Relaxed structures: MgIrSn2

A uniaxial stress strained MgIrSn2 along [001]. Positive strain is tensile. Indices refer to the conventional cell of the ordered crystal (Cmcm). The atoms and the rest of the lattice relaxed, so that the only stress is the imposed one.

MgIrSn2 (Cmcm), relaxed in PBEsol (VASP):
{"group": "Cmcm", "cell": {"a": 4.066, "b": 9.831, "c": 8.075}, "sites": [["Ir", "4c", 0, 0.2174, 0.25], ["Mg", "4c", 0, 0.0688, 0.75], ["Sn", "8f", 0, 0.3585, 0.5462]]}

MgIrSn2 (Cmcm), -3% uniaxial strain along [001], relaxed in r2SCAN (VASP):
{"group": "Cmcm", "cell": {"a": 4.147, "b": 9.906, "c": 7.874}, "sites": [["Ir", "4c", 0, 0.2139, 0.25], ["Mg", "4c", 0, 0.0692, 0.75], ["Sn", "8f", 0, 0.3586, 0.5449]]}

MgIrSn2 (Cmcm), -3% uniaxial strain along [001], relaxed in PBEsol (VASP):
{"group": "Cmcm", "cell": {"a": 4.132, "b": 9.888, "c": 7.832}, "sites": [["Ir", "4c", 0, 0.2142, 0.25], ["Mg", "4c", 0, 0.0696, 0.75], ["Sn", "8f", 0, 0.3591, 0.5451]]}

MgIrSn2 (Cmcm), -1.5% uniaxial strain along [001], relaxed in r2SCAN (VASP):
{"group": "Cmcm", "cell": {"a": 4.116, "b": 9.873, "c": 7.996}, "sites": [["Ir", "4c", 0, 0.2153, 0.25], ["Mg", "4c", 0, 0.069, 0.75], ["Sn", "8f", 0, 0.3582, 0.5454]]}

MgIrSn2 (Cmcm), -1.5% uniaxial strain along [001], relaxed in PBEsol (VASP):
{"group": "Cmcm", "cell": {"a": 4.098, "b": 9.857, "c": 7.954}, "sites": [["Ir", "4c", 0, 0.2159, 0.25], ["Mg", "4c", 0, 0.0692, 0.75], ["Sn", "8f", 0, 0.3587, 0.5456]]}

MgIrSn2 (Cmcm), +1.5% uniaxial strain along [001], relaxed in r2SCAN (VASP):
{"group": "Cmcm", "cell": {"a": 4.064, "b": 9.809, "c": 8.239}, "sites": [["Ir", "4c", 0, 0.2176, 0.25], ["Mg", "4c", 0, 0.0688, 0.75], ["Sn", "8f", 0, 0.3576, 0.5468]]}

MgIrSn2 (Cmcm), +1.5% uniaxial strain along [001], relaxed in PBEsol (VASP):
{"group": "Cmcm", "cell": {"a": 4.038, "b": 9.804, "c": 8.196}, "sites": [["Ir", "4c", 0, 0.2186, 0.25], ["Mg", "4c", 0, 0.0685, 0.75], ["Sn", "8f", 0, 0.3582, 0.5468]]}

MgIrSn2 (Cmcm), +3% uniaxial strain along [001], relaxed in r2SCAN (VASP):
{"group": "Cmcm", "cell": {"a": 4.042, "b": 9.781, "c": 8.361}, "sites": [["Ir", "4c", 0, 0.2183, 0.25], ["Mg", "4c", 0, 0.0688, 0.75], ["Sn", "8f", 0, 0.3574, 0.5475]]}

MgIrSn2 (Cmcm), +3% uniaxial strain along [001], relaxed in PBEsol (VASP):
{"group": "Cmcm", "cell": {"a": 4.012, "b": 9.782, "c": 8.317}, "sites": [["Ir", "4c", 0, 0.2194, 0.25], ["Mg", "4c", 0, 0.0684, 0.75], ["Sn", "8f", 0, 0.3581, 0.5475]]}

MgIrSn2 (Cmcm), +3% uniaxial strain along [001], other dimensions held, relaxed in r2SCAN (VASP):
{"group": "Cmcm", "cell": {"a": 4.089, "b": 9.841, "c": 8.361}, "sites": [["Ir", "4c", 0, 0.2177, 0.25], ["Mg", "4c", 0, 0.0689, 0.75], ["Sn", "8f", 0, 0.3567, 0.5478]]}

MgIrSn2 (Cmcm), +3% uniaxial strain along [001], other dimensions held, relaxed in PBEsol (VASP):
{"group": "Cmcm", "cell": {"a": 4.066, "b": 9.831, "c": 8.317}, "sites": [["Ir", "4c", 0, 0.2186, 0.25], ["Mg", "4c", 0, 0.0687, 0.75], ["Sn", "8f", 0, 0.3573, 0.5479]]}
